Relaxed structures: F-43m AlP(110) on Pnma SrH2(100)

4 cells of AlP(110) on 3 of SrH2(100), with [1-10] along [010]; the film is strained by +0.0% and −0.8% in the plane and +0.2% along its normal. The learned potential PET-MAD placed the film on the substrate, for up to three pairs of terminations. DFT then relaxed up to 6 Å on each side of the interface, with the rest of the substrate held and the rest of the film rigid, and the same atoms of each slab alone.

The interface (40 Al, 72 H, 40 P and 36 Sr atoms), relaxed in r2SCAN+rVV10:
188
Lattice="3.8313 0 0 0 21.8595 0 0 0 50.4" pbc="T T F"
H 2.877 4.979 6.715
H 2.877 12.266 6.715
H 2.877 19.552 6.715
H 2.879 0.625 6.989
H 2.879 7.912 6.989
H 2.879 15.198 6.989
Sr 0.965 6.364 7.584
Sr 0.965 13.65 7.584
Sr 0.965 20.937 7.584
Sr 2.877 2.851 7.936
Sr 2.877 10.138 7.936
Sr 2.877 17.424 7.936
H 0.959 4.082 8.526
H 0.959 11.369 8.526
H 0.959 18.655 8.526
H 0.962 1.266 9.172
H 0.962 8.553 9.172
H 0.962 15.839 9.172
H 2.877 5.961 9.556
H 2.877 13.247 9.556
H 2.877 20.534 9.556
H 2.876 3.109 10.341
H 2.876 10.395 10.341
H 2.876 17.682 10.341
Sr 0.961 4.469 10.911
Sr 0.961 11.755 10.911
Sr 0.961 19.042 10.911
Sr 2.876 0.79 11.003
Sr 2.876 8.076 11.003
Sr 2.876 15.363 11.003
H 0.96 6.769 11.648
H 0.96 14.055 11.648
H 0.96 21.342 11.648
H 0.958 2.345 12.375
H 0.958 9.632 12.375
H 0.958 16.918 12.375
H 2.874 4.941 12.713
H 2.874 12.228 12.713
H 2.874 19.514 12.713
H 2.874 0.518 13.465
H 2.874 7.804 13.465
H 2.874 15.091 13.465
Sr 0.958 6.466 14.057
Sr 0.958 13.753 14.057
Sr 0.958 21.04 14.057
Sr 2.874 2.823 14.19
Sr 2.874 10.11 14.19
Sr 2.874 17.396 14.19
H 0.958 4.161 14.783
H 0.958 11.448 14.783
H 0.958 18.734 14.783
H 0.958 1.298 15.534
H 0.958 8.585 15.534
H 0.958 15.871 15.534
H 2.874 5.988 15.872
H 2.874 13.275 15.872
H 2.874 20.561 15.872
H 2.874 3.125 16.624
H 2.874 10.412 16.624
H 2.874 17.698 16.624
Sr 0.958 4.463 17.217
Sr 0.958 11.75 17.217
Sr 0.958 19.036 17.217
Sr 2.874 0.82 17.35
Sr 2.874 8.107 17.35
Sr 2.874 15.393 17.35
H 0.958 6.769 17.942
H 0.958 14.055 17.942
H 0.958 21.341 17.942
H 0.958 2.345 18.694
H 0.958 9.632 18.694
H 0.958 16.918 18.694
H 2.874 4.941 19.032
H 2.874 12.228 19.032
H 2.874 19.514 19.032
H 2.913 7.808 19.825
H 2.775 15.102 19.819
H 2.919 0.525 19.873
Sr 1.02 6.453 20.41
Sr 0.837 13.711 20.407
Sr 2.795 17.395 20.43
Sr 1.002 21.027 20.405
Sr 3.03 2.888 20.5
Sr 2.801 10.169 20.459
H 0.868 11.44 21.049
H 1.12 4.059 21.065
H 0.887 18.771 21.081
H 0.978 8.764 21.663
H 0.804 16.132 21.716
H 3.026 5.628 21.933
H 2.7 13.049 21.988
H 1.084 1.019 22.171
H 2.836 20.478 22.437
H 2.73 10.41 22.904
H 2.672 17.557 22.859
H 3.243 2.983 22.957
H 1.107 6.739 23.075
H 0.713 14.027 23.082
Sr 3.015 8.039 23.31
Sr 2.613 15.202 23.337
Sr 1.407 4.488 23.424
Sr 0.805 11.775 23.462
Sr 0.738 18.727 23.482
Sr 2.99 0.763 23.797
H 0.71 21.095 24.85
H 0.283 9.915 24.856
H 0.593 15.869 24.91
H 3.53 4.878 25.007
P 2.451 13.384 25.917
P 1.761 2.488 26.016
P 2.459 18.899 26.044
P 2.198 7.831 26.157
Al 0.543 14.768 26.199
Al 3.668 3.87 26.318
Al 0.299 9.18 26.332
Al 0.544 20.254 26.345
Al 2.074 1.258 28.034
Al 2.313 12.161 27.977
Al 2.361 17.583 28.021
Al 2.125 6.638 28.12
P 0.38 10.781 28.062
P 0.445 16.2 28.074
P 0.198 21.732 28.108
P 0.187 5.256 28.166
P 2.18 2.54 30.015
P 2.199 8.034 30.031
Al 0.296 9.42 30.009
P 2.272 13.474 29.98
Al 0.362 14.854 30.022
P 2.215 18.939 29.983
Al 0.285 20.322 30.03
Al 0.26 3.908 30.063
Al 2.213 1.204 31.955
P 0.298 5.294 31.956
Al 2.213 6.669 31.955
P 0.298 10.759 31.956
Al 2.213 12.134 31.955
P 0.298 16.224 31.956
Al 2.213 17.599 31.955
P 0.298 21.689 31.956
P 2.214 2.562 33.892
Al 0.297 3.937 33.892
P 2.214 8.027 33.892
Al 0.297 9.401 33.892
P 2.214 13.492 33.892
Al 0.297 14.866 33.892
P 2.214 18.957 33.892
Al 0.297 20.331 33.892
Al 2.213 1.204 35.828
P 0.298 5.294 35.829
Al 2.213 6.669 35.828
P 0.298 10.759 35.829
Al 2.213 12.134 35.828
P 0.298 16.224 35.829
Al 2.213 17.599 35.828
P 0.298 21.689 35.829
P 2.214 2.562 37.765
Al 0.297 3.937 37.764
P 2.214 8.027 37.765
Al 0.297 9.401 37.764
P 2.214 13.492 37.765
Al 0.297 14.866 37.764
P 2.214 18.957 37.765
Al 0.297 20.331 37.764
Al 2.216 1.185 39.673
P 0.301 5.268 39.716
Al 2.216 6.65 39.673
P 0.301 10.733 39.716
Al 2.216 12.115 39.673
P 0.301 16.198 39.716
Al 2.216 17.58 39.673
P 0.301 21.663 39.716
P 2.219 2.559 41.612
P 2.219 8.024 41.612
P 2.219 13.489 41.612
P 2.219 18.954 41.612
Al 0.303 3.933 41.711
Al 0.303 9.398 41.711
Al 0.303 14.863 41.711
Al 0.303 20.328 41.711
Al 2.215 0.791 43.123
Al 2.215 6.255 43.123
Al 2.215 11.72 43.123
Al 2.215 17.185 43.123
P 0.3 5.144 43.739
P 0.3 10.609 43.739
P 0.3 16.074 43.739
P 0.3 21.539 43.739

The strained slab of F-43m AlP(110) alone (40 Al and 40 P atoms), relaxed in r2SCAN+rVV10:
80
Lattice="3.8313 0 0 0 21.8595 0 0 0 32" pbc="T T F"
P 2.198 2.435 7.101
P 2.197 7.9 7.101
P 2.198 13.365 7.102
P 2.198 18.831 7.101
Al 0.283 3.56 7.717
Al 0.282 9.024 7.717
Al 0.282 14.489 7.718
Al 0.282 19.955 7.717
Al 2.199 1.235 9.135
Al 2.199 6.699 9.135
Al 2.198 12.164 9.136
Al 2.199 17.629 9.134
P 0.283 5.319 9.238
P 0.282 10.784 9.238
P 0.283 16.25 9.238
P 0.283 21.715 9.238
P 2.199 2.554 11.138
P 2.199 8.019 11.138
P 2.199 13.484 11.139
P 2.199 18.949 11.138
Al 0.283 3.943 11.181
Al 0.283 9.408 11.181
Al 0.283 14.873 11.181
Al 0.283 20.338 11.181
Al 2.198 1.222 13.098
P 0.284 5.313 13.099
Al 2.198 6.687 13.098
P 0.284 10.778 13.099
Al 2.198 12.152 13.098
P 0.284 16.243 13.099
Al 2.198 17.617 13.098
P 0.284 21.708 13.099
P 2.199 2.58 15.036
Al 0.282 3.955 15.035
P 2.199 8.045 15.036
Al 0.282 9.42 15.035
P 2.199 13.51 15.036
Al 0.282 14.885 15.035
P 2.199 18.975 15.036
Al 0.282 20.35 15.035
Al 2.198 1.222 16.971
P 0.284 5.313 16.972
Al 2.198 6.687 16.971
P 0.284 10.778 16.972
Al 2.198 12.152 16.971
P 0.284 16.243 16.972
Al 2.198 17.617 16.971
P 0.284 21.708 16.972
P 2.199 2.58 18.908
Al 0.282 3.955 18.907
P 2.199 8.045 18.908
Al 0.282 9.42 18.907
P 2.199 13.51 18.908
Al 0.282 14.885 18.907
P 2.199 18.975 18.908
Al 0.282 20.35 18.907
Al 2.201 1.204 20.816
Al 2.201 6.668 20.816
Al 2.201 12.133 20.816
Al 2.201 17.598 20.816
P 0.286 5.287 20.859
P 0.286 10.752 20.859
P 0.286 16.216 20.859
P 0.286 21.681 20.859
P 2.204 2.578 22.756
P 2.204 8.043 22.756
P 2.204 13.508 22.756
P 2.204 18.972 22.756
Al 0.289 3.952 22.854
Al 0.289 9.417 22.854
Al 0.289 14.881 22.854
Al 0.289 20.346 22.854
Al 2.2 0.809 24.266
Al 2.2 6.274 24.266
Al 2.2 11.739 24.266
Al 2.2 17.204 24.266
P 0.286 5.163 24.882
P 0.286 10.628 24.882
P 0.286 16.092 24.882
P 0.286 21.557 24.882
